Relaxed structures from a DFT study of a vacancy of C next to a vacancy of C in C (Fd-3m)

They can include metastable forms and reference structures, such as a clean host or a free molecule. Learned potentials proposed many of the starting structures, and made any amorphous part.

A periodic cell (C254, charge -1, net moment 1 μB), relaxed in r2SCAN:
254
Lattice="-7.1201 7.1201 7.1201 7.1201 -7.1201 7.1201 7.1201 7.1201 -7.1201" pbc="T T T"
C 6.23 6.229 -6.231
C 5.341 7.12 -5.341
C 9.789 4.449 -4.451
C 4.451 6.231 -4.451
C 8.008 6.23 -4.451
C 3.558 3.561 -3.559
C 7.12 3.562 -3.557
C 5.338 5.339 -3.56
C 3.562 7.118 -3.562
C 7.118 7.12 -3.561
C 3.559 10.68 -3.559
C 2.667 2.675 -2.667
C 6.229 2.671 -2.669
C 9.79 2.67 -2.668
C 4.446 4.453 -2.667
C 8.009 4.452 -2.668
C 2.657 6.236 -2.657
C 6.228 6.23 -2.67
C 4.447 8.01 -2.669
C 2.667 9.786 -2.668
C 3.559 1.781 -1.78
C 7.12 1.78 -1.779
C 10.68 1.78 -1.778
C 1.777 3.569 -1.777
C 5.339 3.56 -1.78
C 8.9 3.561 -1.779
C 3.553 5.343 -1.777
C 7.119 5.341 -1.779
C 5.337 7.119 -1.779
C 1.814 7.153 -1.815
C 3.56 8.901 -1.775
C 1.776 10.671 -1.776
C 2.669 0.891 -0.89
C 6.23 0.889 -0.889
C 9.79 0.89 -0.889
C 0.89 2.678 -0.891
C 4.452 2.668 -0.889
C 8.01 2.67 -0.889
C 2.663 4.46 -0.882
C 6.229 4.45 -0.889
C 4.445 6.23 -0.889
C 2.652 7.991 -0.891
C 6.228 8.01 -0.891
C 0.883 9.772 -0.884
C 2.667 11.565 -0.89
C 0.889 13.349 -0.89
C 0 0 0
C 3.558 0 -0.001
C 7.12 0 0.001
C 10.68 0 0.001
C 1.778 1.783 -0.001
C 5.341 1.778 0
C 8.9 1.78 0.001
C 0.004 3.574 -0.004
C 3.565 3.556 -0.002
C 7.119 3.56 0
C 1.833 5.298 0.043
C 5.338 5.341 0
C 3.552 7.116 0
C 1.764 8.874 0.002
C 5.338 8.899 0
C -0.001 10.671 0.001
C 3.559 10.678 0
C 1.778 12.457 0
C 6.23 -0.89 0.891
C 9.79 -0.89 0.892
C 0.889 0.892 0.888
C 4.449 0.89 0.89
C 8.01 0.89 0.892
C 11.571 0.892 0.89
C -0.886 2.678 0.886
C 2.669 2.672 0.889
C 6.23 2.669 0.891
C 9.791 2.672 0.891
C 0.898 4.469 0.873
C 4.45 4.45 0.891
C 8.01 4.451 0.89
C -0.933 6.206 0.933
C 2.662 6.225 0.881
C 6.229 6.23 0.89
C 4.446 8.007 0.888
C -0.887 9.78 0.887
C 2.671 9.787 0.89
C 0.888 11.566 0.89
C 0.947 8.05 0.967
C 7.12 -1.78 1.781
C 10.68 -1.781 1.781
C 1.777 0 1.778
C 5.339 0 1.78
C 8.899 -0.001 1.782
C -0.001 1.783 1.779
C 3.558 1.78 1.779
C 7.12 1.779 1.781
C 10.68 1.781 1.78
C -1.777 3.566 1.777
C 1.776 3.56 1.783
C 5.34 3.56 1.78
C 8.9 3.561 1.779
C 3.565 5.344 1.786
C 7.12 5.34 1.78
C 0.01 5.365 1.758
C -1.77 7.126 1.77
C 1.779 7.119 1.778
C 5.339 7.12 1.781
C 0.006 8.888 1.778
C 3.56 8.898 1.781
C -1.779 10.674 1.778
C 1.779 10.677 1.78
C -0.001 12.458 1.779
C 6.229 -2.67 2.67
C 9.787 -2.667 2.674
C 4.445 -0.891 2.666
C 8.009 -0.89 2.675
C -0.891 0.892 2.669
C 2.666 0.89 2.667
C 6.231 0.887 2.673
C 9.789 0.89 2.672
C -2.67 2.672 2.67
C 0.89 2.671 2.67
C 4.449 2.67 2.669
C 8.01 2.67 2.67
C 6.23 4.449 2.671
C -0.889 4.454 2.667
C 2.67 4.451 2.67
C -2.674 6.231 2.673
C 0.893 6.234 2.668
C 4.454 6.229 2.675
C -0.888 8.011 2.671
C 2.679 8.007 2.679
C -2.671 9.79 2.67
C 0.89 9.795 2.679
C -0.891 11.568 2.67
C 3.559 -3.56 3.561
C 1.779 -1.78 3.56
C 5.334 -1.777 3.555
C 8.897 -1.778 3.566
C 3.554 0 3.554
C 7.12 -0.004 3.567
C -1.781 1.781 3.56
C 1.777 1.78 3.56
C 5.338 1.778 3.559
C 8.895 1.781 3.56
C 0.001 3.563 3.558
C 3.559 3.56 3.56
C 7.12 3.558 3.56
C -1.779 5.342 3.558
C 1.779 5.342 3.559
C 5.342 5.34 3.563
C 8.899 5.338 3.561
C -3.561 7.121 3.561
C 0.001 7.12 3.559
C 3.565 7.12 3.566
C -1.78 8.9 3.559
C 1.782 8.899 3.563
C 4.45 -2.669 4.45
C 2.669 -0.89 4.449
C 0.889 0.89 4.45
C 4.44 0.887 4.44
C -0.891 2.672 4.449
C 2.668 2.67 4.449
C 6.229 2.667 4.448
C -2.671 4.45 4.45
C 0.89 4.452 4.449
C -0.89 6.231 4.45
C 6.23 -4.448 4.451
C 8.002 -2.66 4.457
C 6.238 -0.895 4.458
C 8.01 0.871 4.468
C 4.45 4.449 4.451
C 8.009 4.445 4.453
C -4.452 6.229 4.451
C 2.671 6.23 4.451
C 6.232 6.229 4.453
C -2.671 8.011 4.451
C 0.89 8.01 4.451
C 4.453 8.01 4.454
C 7.121 -5.337 5.341
C 5.337 -3.56 5.343
C 3.561 -1.778 5.34
C 7.077 -1.822 5.287
C 1.779 0 5.34
C 5.342 -0.001 5.341
C -0.001 1.78 5.34
C 3.557 1.779 5.338
C -1.78 3.561 5.34
C 1.778 3.561 5.339
C 5.339 3.557 5.34
C -3.562 5.338 5.34
C 0 5.341 5.34
C 3.56 5.34 5.341
C 7.12 5.337 5.342
C -5.341 7.12 5.341
C -1.781 7.12 5.34
C 1.78 7.12 5.341
C 5.342 7.12 5.343
C 7.118 1.754 5.355
C 6.231 -6.228 6.231
C 4.449 -4.449 6.23
C 2.671 -2.668 6.23
C 6.247 -2.651 6.222
C 0.889 -0.89 6.23
C 4.452 -0.886 6.227
C 2.669 0.89 6.23
C 6.152 0.931 6.172
C -2.67 2.67 6.23
C 0.889 2.67 6.23
C 4.441 2.675 6.23
C 6.23 4.446 6.231
C -0.89 4.451 6.23
C 2.668 4.452 6.231
C -2.671 6.229 6.23
C 0.89 6.23 6.231
C 4.45 6.229 6.231
C 5.341 -5.337 7.12
C 3.562 -3.557 7.119
C 1.78 -1.779 7.12
C 5.362 -1.755 7.11
C -0.001 0 7.12
C 3.561 0 7.119
C 1.779 1.78 7.12
C 5.342 1.768 7.113
C -0.001 3.56 7.12
C 3.556 3.562 7.12
C -1.781 5.34 7.12
C 1.779 5.341 7.121
C 5.34 5.338 7.121
C 4.452 -2.666 8.009
C 2.67 -0.889 8.009
C 0.889 0.889 8.009
C 4.449 0.891 8.007
C -0.891 2.669 8.009
C 2.668 2.671 8.01
C -2.671 4.449 8.009
C 4.45 4.448 8.011
C 0.889 4.45 8.011
C -4.453 6.229 8.008
C 3.562 -1.778 8.899
C 1.78 0 8.9
C 0 1.778 8.899
C 3.56 1.779 8.899
C -1.781 3.56 8.9
C 1.779 3.56 8.901
C -3.563 5.34 8.897
C 2.67 -2.67 9.79
C 0.89 -0.891 9.791
C -0.89 0.89 9.79
C 2.669 0.891 9.791
C -2.67 2.67 9.791
C 0.888 2.668 9.788
C 0 0 10.681
C -1.779 1.78 10.682
C 1.779 1.781 10.681
C 0.002 3.556 10.675
C 0.89 0.891 11.571

A periodic cell (C254, charge -1, net moment 3 μB), relaxed in HSE06:
254
Lattice="-7.0907 7.0907 7.0907 7.0907 -7.0907 7.0907 7.0907 7.0907 -7.0907" pbc="T T T"
C 6.214 6.239 -6.169
C 4.43 6.203 -4.429
C 7.97 6.202 -4.437
C 3.546 3.543 -3.542
C 7.089 3.545 -3.546
C 5.317 5.317 -3.546
C 8.859 5.317 -3.548
C 3.545 7.09 -3.545
C 7.088 7.089 -3.548
C 3.543 10.636 -3.545
C 2.658 2.658 -2.657
C 6.204 2.658 -2.658
C 9.749 2.661 -2.66
C 4.431 4.431 -2.657
C 7.975 4.431 -2.66
C 2.658 6.205 -2.657
C 6.203 6.204 -2.659
C 4.43 7.978 -2.658
C 3.545 1.772 -1.77
C 7.091 1.772 -1.772
C 10.636 1.776 -1.775
C 1.771 3.545 -1.771
C 5.318 3.545 -1.771
C 8.862 3.547 -1.773
C 3.545 5.318 -1.772
C 7.089 5.318 -1.773
C 1.772 7.091 -1.772
C 5.318 7.091 -1.773
C 3.543 8.864 -1.772
C 2.658 0.886 -0.887
C 6.205 0.885 -0.885
C 9.745 0.895 -0.887
C 4.432 2.659 -0.885
C 7.975 2.661 -0.886
C 2.658 4.431 -0.885
C 6.204 4.432 -0.886
C 0.885 6.205 -0.886
C 4.432 6.203 -0.885
C 7.976 6.204 -0.887
C 2.661 7.974 -0.885
C 2.651 11.522 -0.887
C 3.542 -0.002 0
C 7.093 -0.001 0
C 1.768 1.769 -0.001
C 5.317 1.772 0.001
C 8.861 1.776 0
C 12.408 1.772 -0.001
C -0.001 3.545 0
C 3.544 3.544 0.001
C 7.09 3.546 0.001
C 1.772 5.318 0.001
C 5.318 5.317 0.001
C -0.001 7.092 0
C 3.547 7.089 0
C 1.776 8.858 -0.003
C 0.041 10.583 0.042
C 3.541 10.637 -0.001
C 1.759 12.405 -0.004
C 0.879 0.881 0.884
C 4.43 0.885 0.886
C 7.978 0.886 0.887
C 11.521 0.889 0.885
C 2.656 2.657 0.887
C 6.204 2.659 0.888
C 9.748 2.661 0.887
C 0.885 4.431 0.886
C 4.431 4.431 0.888
C 7.976 4.432 0.887
C -0.886 6.205 0.886
C 2.66 6.204 0.887
C 6.204 6.204 0.887
C 0.886 7.977 0.887
C 4.432 7.977 0.886
C 2.656 9.75 0.885
C 0.868 11.515 0.871
C -0.027 12.398 1.75
C 3.542 -1.773 1.771
C 7.093 -1.773 1.772
C 1.765 -0.004 1.769
C 5.318 -0.002 1.771
C 8.868 -0.002 1.771
C 12.401 -0.009 1.764
C -0.003 1.77 1.771
C 3.544 1.772 1.773
C 7.091 1.772 1.773
C 10.636 1.773 1.773
C -1.773 3.545 1.773
C 1.771 3.545 1.772
C 5.318 3.545 1.775
C 8.863 3.546 1.773
C 0 5.318 1.773
C 3.546 5.318 1.774
C 7.09 5.318 1.774
C -1.773 7.091 1.774
C 1.772 7.09 1.773
C 5.318 7.091 1.773
C -0.004 8.858 1.778
C 3.544 8.865 1.771
C -1.771 10.634 1.775
C 1.772 10.64 1.775
C 2.658 -2.659 2.659
C 6.205 -2.658 2.658
C 9.745 -2.659 2.668
C 4.43 -0.887 2.657
C 7.978 -0.886 2.659
C -0.889 0.889 2.662
C 2.656 0.885 2.658
C 6.203 0.883 2.656
C 9.749 0.887 2.66
C -2.661 2.66 2.66
C 0.886 2.658 2.659
C 4.432 2.659 2.661
C 7.974 2.661 2.662
C -0.886 4.432 2.66
C 2.658 4.431 2.659
C 6.204 4.432 2.663
C -2.659 6.204 2.659
C 0.887 6.204 2.66
C 4.435 6.202 2.662
C -0.886 7.973 2.663
C 2.659 7.977 2.658
C -2.657 9.739 2.669
C 0.885 9.749 2.659
C -0.891 11.519 2.658
C 3.545 -3.543 3.545
C 7.091 -3.545 3.545
C 5.317 -1.772 3.545
C 8.861 -1.773 3.549
C 3.544 0 3.545
C 7.091 0 3.545
C -1.774 1.774 3.547
C 1.773 1.773 3.546
C 5.321 1.768 3.541
C 8.862 1.774 3.546
C 0.001 3.545 3.547
C 3.545 3.55 3.545
C -1.773 5.317 3.547
C 1.775 5.318 3.546
C -3.546 7.089 3.547
C 0 7.088 3.548
C 3.547 7.092 3.544
C 1.772 8.864 3.545
C 7.088 3.546 3.55
C 5.321 5.317 3.552
C -1.773 8.857 3.551
C 6.204 -4.431 4.431
C 4.432 -2.658 4.431
C 7.975 -2.659 4.434
C 2.656 -0.886 4.43
C 6.204 -0.885 4.431
C 0.886 0.886 4.431
C 4.432 0.888 4.432
C 7.974 0.889 4.434
C -0.886 2.66 4.433
C 2.663 2.661 4.434
C 6.199 2.667 4.44
C 9.745 2.661 4.434
C -2.661 4.432 4.433
C 0.891 4.432 4.434
C 4.451 4.429 4.447
C 7.967 4.437 4.437
C -0.885 6.202 4.434
C 2.663 6.204 4.431
C 6.209 6.196 4.438
C -2.659 7.974 4.436
C 0.887 7.976 4.433
C 4.434 7.987 4.422
C 7.089 -5.319 5.318
C 5.318 -3.544 5.318
C 3.544 -1.772 5.317
C 7.09 -1.772 5.319
C 1.771 -0.001 5.318
C 5.318 0.002 5.318
C 0.001 1.774 5.318
C 3.545 1.772 5.323
C 7.088 1.777 5.319
C -1.773 3.546 5.319
C 1.782 3.549 5.322
C 5.29 3.507 5.279
C 8.854 3.547 5.32
C -3.549 5.317 5.319
C 0.002 5.317 5.32
C 3.571 5.319 5.333
C 7.131 5.36 5.265
C -5.319 7.093 5.322
C -1.773 7.088 5.321
C 1.775 7.091 5.319
C 5.32 7.093 5.316
C 4.389 6.289 6.146
C 4.431 -4.43 6.204
C 7.975 -4.433 6.204
C 2.658 -2.658 6.204
C 6.204 -2.658 6.205
C 4.431 -0.885 6.204
C -0.886 0.887 6.204
C 2.658 0.886 6.204
C 6.204 0.89 6.204
C -2.661 2.66 6.205
C 0.891 2.661 6.205
C 4.451 2.674 6.202
C 7.967 2.664 6.21
C -0.885 4.432 6.205
C 2.676 4.438 6.211
C -2.661 6.203 6.205
C 0.89 6.204 6.206
C 7.959 6.189 6.197
C 6.2 7.976 6.201
C 3.545 -3.545 7.09
C 1.772 -1.772 7.091
C 5.318 -1.772 7.09
C 0 0 7.091
C 3.546 0.001 7.091
C -1.773 1.774 7.09
C 1.775 1.773 7.09
C 5.321 1.779 7.09
C 0.002 3.547 7.09
C 3.571 3.56 7.092
C -1.773 5.317 7.09
C 1.781 5.319 7.092
C 3.554 7.092 7.088
C 7.063 7.068 7.08
C 6.203 -4.432 7.976
C 4.432 -2.658 7.976
C 2.66 -0.886 7.977
C 0.887 0.887 7.977
C 4.435 0.889 7.975
C -0.885 2.661 7.975
C 2.663 2.658 7.977
C 6.209 2.665 7.969
C -2.661 4.432 7.975
C 0.89 4.433 7.977
C -4.44 6.2 7.973
C -0.886 6.203 7.976
C 2.669 6.202 7.975
C 4.389 4.373 8.061
C 3.547 -1.773 8.862
C 1.772 0 8.863
C 0 1.775 8.861
C 3.547 1.771 8.865
C -1.773 3.548 8.861
C 1.775 3.546 8.864
C 3.554 5.315 8.865
C 2.661 -2.658 9.747
C 0.886 -0.886 9.75
C -0.886 0.891 9.745
C -2.659 2.663 9.747
C 0.887 2.66 9.749
C 2.659 0.885 9.75
C 1.776 -1.776 10.631
C -0.004 0.005 10.631
C -1.773 1.779 10.63
C 1.772 1.772 10.637
C 2.656 -0.887 11.523
C 0.885 0.886 11.522

A periodic cell (C254, charge -1, net moment 1 μB), relaxed in HSE06:
254
Lattice="-7.0907 7.0907 7.0907 7.0907 -7.0907 7.0907 7.0907 7.0907 -7.0907" pbc="T T T"
C 5.319 7.09 -5.319
C 4.433 6.205 -4.433
C 7.975 6.204 -4.433
C 3.544 3.547 -3.544
C 7.091 3.547 -3.542
C 5.317 5.317 -3.546
C 8.862 5.318 -3.545
C 3.548 7.088 -3.548
C 7.089 7.091 -3.546
C 2.656 2.663 -2.656
C 6.204 2.66 -2.657
C 9.75 2.659 -2.657
C 4.428 4.434 -2.657
C 7.976 4.433 -2.657
C 6.202 6.204 -2.659
C 4.429 7.977 -2.658
C 2.657 9.746 -2.657
C 2.648 6.21 -2.649
C 3.544 1.774 -1.772
C 7.091 1.773 -1.772
C 10.636 1.772 -1.77
C 5.317 3.546 -1.772
C 8.864 3.546 -1.771
C 1.77 3.554 -1.771
C 3.539 5.32 -1.77
C 7.09 5.319 -1.772
C 1.809 7.124 -1.809
C 5.315 7.09 -1.772
C 3.546 8.864 -1.768
C 1.768 10.626 -1.769
C 2.658 0.888 -0.886
C 6.205 0.885 -0.885
C 9.75 0.886 -0.885
C 0.887 2.667 -0.887
C 4.434 2.657 -0.885
C 7.977 2.659 -0.885
C 2.652 4.441 -0.88
C 6.203 4.432 -0.886
C 4.426 6.204 -0.886
C 2.644 7.96 -0.888
C 6.202 7.977 -0.887
C 0.88 9.732 -0.88
C 2.656 11.518 -0.886
C 0.886 13.294 -0.886
C 0 0 0
C 3.544 0 0
C 7.091 0 0.001
C 10.636 0 0.001
C 1.771 1.776 -0.001
C 5.319 1.771 0
C 8.864 1.773 0.001
C 3.55 3.541 -0.003
C 7.09 3.546 0.001
C 0.003 3.558 -0.004
C 1.821 5.278 0.039
C 5.316 5.319 0
C 3.538 7.087 0
C 1.757 8.837 0.001
C 5.316 8.863 0
C -0.001 10.627 0.001
C 3.544 10.634 0
C 1.771 12.406 -0.001
C 6.204 -0.887 0.887
C 9.75 -0.886 0.888
C 0.885 0.888 0.885
C 4.431 0.886 0.886
C 7.977 0.886 0.888
C 11.523 0.888 0.886
C -0.883 2.667 0.882
C 2.658 2.661 0.885
C 6.204 2.658 0.887
C 9.751 2.661 0.887
C 0.894 4.45 0.87
C 4.431 4.432 0.887
C 7.977 4.433 0.886
C -0.926 6.189 0.925
C 2.652 6.199 0.878
C 6.203 6.204 0.887
C 4.428 7.974 0.885
C -0.884 9.739 0.883
C 2.659 9.746 0.887
C 0.885 11.518 0.886
C -0.886 13.294 0.886
C 0.942 8.015 0.966
C 7.09 -1.772 1.774
C 10.636 -1.774 1.774
C 1.77 0 1.77
C 5.317 0 1.773
C 8.863 -0.001 1.775
C -0.001 1.776 1.771
C 3.543 1.773 1.771
C 7.09 1.772 1.774
C 10.636 1.774 1.773
C 1.769 3.546 1.775
C 5.318 3.545 1.773
C 8.863 3.547 1.772
C -1.77 3.551 1.769
C 0.011 5.343 1.751
C 3.55 5.322 1.778
C 7.09 5.318 1.773
C -1.764 7.099 1.764
C 1.774 7.088 1.774
C 5.318 7.09 1.774
C 0.004 8.853 1.773
C 3.546 8.861 1.774
C -1.771 10.63 1.771
C 1.772 10.633 1.773
C -0.001 12.406 1.772
C 6.203 -2.659 2.659
C 9.747 -2.657 2.662
C 4.427 -0.888 2.655
C 7.976 -0.887 2.664
C -0.887 0.888 2.658
C 2.655 0.886 2.656
C 6.206 0.883 2.662
C 9.749 0.886 2.661
C -2.659 2.661 2.658
C 0.886 2.66 2.659
C 4.431 2.659 2.658
C 7.977 2.66 2.658
C -0.885 4.438 2.655
C 2.659 4.433 2.659
C 6.205 4.431 2.66
C -2.662 6.206 2.661
C 0.89 6.208 2.658
C 4.436 6.203 2.664
C -0.885 7.979 2.661
C 2.669 7.974 2.669
C -2.66 9.75 2.66
C 0.886 9.754 2.668
C -0.887 11.521 2.659
C 2.658 11.521 2.658
C 3.545 -3.545 3.546
C 5.312 -1.769 3.54
C 3.539 -0.001 3.539
C -1.773 1.774 3.545
C 1.77 1.772 3.545
C 5.316 1.77 3.544
C 8.858 1.773 3.545
C -3.546 3.545 3.546
C 0.001 3.549 3.543
C 3.544 3.545 3.545
C 7.091 3.543 3.546
C -1.772 5.321 3.543
C 1.772 5.319 3.545
C 5.32 5.318 3.548
C 8.863 5.316 3.547
C -3.547 7.092 3.546
C 0.001 7.091 3.545
C -1.773 8.863 3.546
C 1.775 8.863 3.548
C 8.861 -1.771 3.551
C 7.09 -0.003 3.552
C 3.551 7.09 3.551
C 6.205 -4.429 4.433
C 4.432 -2.658 4.431
C 7.97 -2.65 4.438
C 2.657 -0.886 4.43
C 6.212 -0.891 4.439
C 0.885 0.886 4.431
C 4.422 0.883 4.422
C 7.978 0.869 4.447
C -0.887 2.661 4.43
C 2.657 2.659 4.431
C 6.204 2.655 4.431
C -2.659 4.432 4.431
C 0.886 4.433 4.431
C 4.432 4.431 4.433
C 7.976 4.427 4.434
C -4.433 6.204 4.433
C -0.886 6.206 4.432
C 2.66 6.204 4.433
C 6.206 6.203 4.434
C -2.66 7.978 4.433
C 0.887 7.977 4.433
C 4.435 7.977 4.436
C 7.091 -5.315 5.319
C 5.315 -3.545 5.322
C 3.546 -1.771 5.318
C 7.051 -1.813 5.269
C 1.771 0 5.318
C 5.317 -0.003 5.316
C 7.089 1.746 5.333
C -0.001 1.773 5.317
C 3.542 1.772 5.316
C -1.772 3.547 5.318
C 1.771 3.546 5.318
C 5.317 3.542 5.319
C -3.547 5.316 5.318
C 0 5.319 5.318
C 3.545 5.318 5.319
C 7.091 5.315 5.32
C -5.319 7.091 5.319
C -1.773 7.091 5.318
C 1.773 7.091 5.319
C 5.32 7.091 5.321
C 6.124 0.924 6.148
C 6.206 -6.203 6.205
C 4.431 -4.431 6.204
C 2.659 -2.657 6.204
C 6.22 -2.641 6.197
C 0.885 -0.886 6.204
C 4.433 -0.883 6.201
C 2.657 0.886 6.204
C -2.659 2.66 6.204
C 0.885 2.659 6.204
C 4.423 2.663 6.204
C -0.886 4.433 6.204
C 2.657 4.433 6.205
C 6.204 4.427 6.206
C -2.66 6.204 6.204
C 0.886 6.205 6.205
C 4.432 6.204 6.206
C 5.319 -5.315 7.091
C 3.548 -3.542 7.089
C 1.772 -1.772 7.091
C 5.339 -1.747 7.079
C -0.001 0 7.09
C 3.546 0 7.09
C 1.771 1.773 7.091
C 5.317 1.763 7.086
C -0.001 3.546 7.091
C 3.541 3.547 7.091
C -1.773 5.318 7.091
C 1.772 5.319 7.092
C 5.318 5.316 7.091
C 4.436 -2.653 7.975
C 2.659 -0.885 7.976
C 0.885 0.885 7.976
C 4.429 0.888 7.975
C -0.888 2.658 7.977
C 2.657 2.66 7.978
C -2.661 4.431 7.977
C 0.885 4.432 7.978
C 4.431 4.43 7.978
C -4.435 6.203 7.975
C 3.547 -1.77 8.862
C 1.772 0 8.864
C 0 1.771 8.862
C 3.545 1.773 8.863
C -1.773 3.545 8.863
C 1.772 3.546 8.864
C -3.548 5.318 8.861
C 2.659 -2.659 9.75
C 0.885 2.657 9.747
C 0.886 -0.887 9.751
C -0.887 0.886 9.75
C 2.658 0.887 9.751
C -2.659 2.659 9.75
C 0 0 10.638
C -1.772 1.773 10.638
C 1.772 1.774 10.637
C 0.003 3.542 10.631
C 0.886 0.888 11.523

A periodic cell (C254, charge -2), relaxed in HSE06:
254
Lattice="-7.0907 7.0907 7.0907 7.0907 -7.0907 7.0907 7.0907 7.0907 -7.0907" pbc="T T T"
C 6.205 6.204 -6.205
C 5.319 7.09 -5.319
C 6.203 4.431 -4.431
C 9.749 4.431 -4.432
C 4.433 6.206 -4.434
C 3.544 3.546 -3.544
C 7.091 3.548 -3.543
C 5.316 5.318 -3.545
C 3.548 7.087 -3.549
C 5.317 8.863 -3.544
C 3.544 10.636 -3.545
C 2.656 2.663 -2.656
C 6.203 2.659 -2.66
C 9.749 2.658 -2.659
C 4.427 4.434 -2.656
C 7.976 4.433 -2.657
C 6.202 6.205 -2.658
C 4.429 7.977 -2.658
C 2.657 9.748 -2.658
C 2.649 6.213 -2.649
C 3.545 1.774 -1.773
C 10.634 1.771 -1.772
C 5.316 3.545 -1.773
C 8.863 3.546 -1.772
C 1.769 3.553 -1.77
C 3.537 5.321 -1.77
C 7.09 5.319 -1.772
C 1.812 7.13 -1.813
C 5.315 7.09 -1.772
C 3.546 8.866 -1.767
C 1.769 10.631 -1.77
C 2.658 0.888 -0.886
C 6.205 0.885 -0.886
C 0.885 2.666 -0.886
C 4.433 2.657 -0.885
C 7.976 2.659 -0.887
C 11.519 2.657 -0.887
C 2.649 4.442 -0.877
C 6.202 4.432 -0.886
C 4.424 6.205 -0.886
C 2.643 7.966 -0.889
C 6.202 7.976 -0.886
C 0.884 9.739 -0.884
C 2.658 11.521 -0.886
C 0 0 0
C 3.545 0.001 0
C 7.09 0 0.001
C 10.635 0 0.001
C 1.771 1.776 0
C 5.319 1.771 0
C 8.861 1.771 0.001
C 3.548 3.542 -0.003
C 7.09 3.546 0
C 10.634 3.543 0.001
C 0.001 3.556 -0.002
C 1.812 5.278 0.039
C 5.315 5.319 0
C 3.534 7.089 -0.002
C 1.761 8.848 0.004
C 5.316 8.863 0
C 0 10.629 0
C 1.771 12.408 0
C 6.205 -0.886 0.888
C 9.749 -0.886 0.888
C 0.885 0.888 0.886
C 4.432 0.886 0.887
C 7.976 0.886 0.888
C 11.523 0.887 0.886
C -0.884 2.664 0.884
C 2.657 2.661 0.887
C 6.204 2.658 0.887
C 9.748 2.658 0.886
C 0.889 4.447 0.875
C 4.429 4.433 0.887
C 7.977 4.433 0.885
C -0.927 6.165 0.927
C 2.643 6.201 0.875
C 6.202 6.205 0.886
C 0.925 8.017 0.927
C 4.426 7.974 0.884
C -0.884 9.742 0.884
C 2.661 9.751 0.881
C 0.885 11.52 0.886
C 3.544 -1.772 1.771
C 7.091 -1.772 1.776
C 10.636 -1.773 1.774
C 1.771 0.001 1.772
C 5.318 0 1.775
C 8.862 -0.001 1.776
C -0.001 1.774 1.772
C 3.544 1.773 1.772
C 7.09 1.772 1.775
C 10.635 1.772 1.773
C -1.772 3.547 1.772
C 1.767 3.544 1.776
C 5.317 3.546 1.772
C 8.862 3.546 1.771
C -0.004 5.329 1.758
C 3.546 5.324 1.776
C 7.09 5.319 1.772
C -1.763 7.082 1.763
C 1.761 7.094 1.758
C 5.316 7.091 1.772
C 0.008 8.854 1.763
C 3.543 8.862 1.772
C -1.771 10.632 1.77
C 1.772 10.635 1.772
C 0 12.407 1.772
C 0.884 6.207 2.648
C 6.204 -2.658 2.661
C 9.747 -2.656 2.664
C 0.885 -0.887 2.659
C 4.429 -0.887 2.657
C 7.976 -0.886 2.666
C -0.887 0.887 2.659
C 2.657 0.886 2.658
C 6.207 0.884 2.664
C 9.748 0.887 2.661
C -2.659 2.66 2.659
C 0.886 2.657 2.662
C 4.432 2.659 2.66
C 7.977 2.662 2.657
C -0.881 4.429 2.66
C 2.657 4.433 2.658
C 6.205 4.433 2.658
C -2.663 6.208 2.663
C 4.433 6.204 2.662
C -0.884 7.974 2.651
C 2.661 7.972 2.66
C 6.203 7.977 2.658
C -2.659 9.749 2.659
C 4.431 9.749 2.659
C 0.882 9.753 2.663
C 3.545 -3.545 3.546
C 1.773 -1.772 3.546
C 5.315 -1.767 3.544
C -0.001 0 3.546
C 3.543 0.001 3.543
C 1.771 1.771 3.547
C 5.319 1.772 3.547
C 8.857 1.775 3.544
C -0.001 3.543 3.548
C 3.544 3.546 3.545
C 7.089 3.547 3.543
C -1.772 5.318 3.544
C 1.769 5.321 3.541
C 5.319 5.319 3.547
C 8.863 5.317 3.546
C -3.548 7.09 3.548
C 0 7.09 3.539
C 3.547 7.091 3.548
C -1.771 8.861 3.541
C 1.772 8.863 3.544
C 8.86 -1.77 3.554
C 7.092 -0.002 3.556
C 6.204 -4.43 4.433
C 4.432 -2.658 4.433
C 7.968 -2.649 4.442
C 2.66 -0.887 4.432
C 6.215 -0.89 4.447
C 0.886 0.885 4.433
C 4.43 0.881 4.429
C 7.98 0.875 4.447
C -0.886 2.658 4.433
C 2.659 2.658 4.432
C 6.209 2.66 4.429
C -2.659 4.432 4.431
C 0.886 4.432 4.43
C 4.432 4.431 4.432
C 7.977 4.43 4.432
C -4.434 6.205 4.434
C -0.886 6.205 4.429
C 2.658 6.204 4.43
C 6.205 6.204 4.433
C -2.66 7.978 4.431
C 0.885 7.976 4.429
C 4.432 7.976 4.433
C 7.091 -5.315 5.319
C 5.315 -3.546 5.324
C 3.55 -1.77 5.321
C 7.051 -1.813 5.278
C 1.773 0 5.319
C 5.333 0.003 5.33
C -0.001 1.771 5.32
C 3.546 1.772 5.318
C 7.087 1.758 5.33
C -1.772 3.546 5.319
C 1.772 3.546 5.318
C 5.318 3.544 5.318
C -3.547 5.317 5.319
C 0 5.319 5.317
C 3.544 5.318 5.318
C 7.09 5.317 5.319
C -5.32 7.091 5.319
C -1.773 7.091 5.317
C 1.771 7.09 5.317
C 5.319 7.091 5.32
C 0 8.863 5.317
C 6.205 -6.203 6.205
C 2.66 -2.658 6.204
C 6.215 -2.644 6.201
C 0.886 -0.886 6.205
C 4.442 -0.884 6.207
C 2.661 0.885 6.205
C 6.164 0.927 6.166
C -2.658 2.662 6.204
C 0.886 2.659 6.205
C 4.427 2.663 6.208
C -0.886 4.433 6.204
C 2.657 4.433 6.205
C 6.205 4.429 6.205
C -6.205 6.204 6.205
C -2.659 6.205 6.204
C 0.885 6.205 6.204
C 4.431 6.204 6.205
C 2.657 7.976 6.204
C 5.318 -5.316 7.091
C 1.773 -1.772 7.091
C 5.333 -1.761 7.094
C -0.001 0 7.091
C 3.552 0 7.091
C 1.774 1.772 7.091
C 5.327 1.763 7.082
C -3.543 3.547 7.092
C 0 3.546 7.091
C 3.543 3.548 7.09
C -1.772 5.319 7.091
C 1.771 5.319 7.091
C 5.318 5.317 7.091
C 4.43 -2.662 7.972
C 2.661 -0.886 7.976
C 0.886 0.885 7.976
C 4.439 0.884 7.975
C -0.888 2.658 7.977
C 2.659 2.659 7.978
C -2.659 4.433 7.976
C 0.886 4.432 7.979
C 4.431 4.431 7.978
C -4.434 6.204 7.976
C 3.546 -1.773 8.863
C 1.774 0 8.863
C 0 1.771 8.862
C 3.549 1.77 8.861
C -1.773 3.546 8.864
C 1.773 3.545 8.865
C 2.659 -2.658 9.749
C 0.886 -0.886 9.75
C 0.885 2.657 9.748
C 2.659 0.887 9.75
C 0 0.001 10.637
C -1.773 1.773 10.637
C 1.773 1.774 10.636
C 0.003 3.542 10.633
C 0.886 0.888 11.523
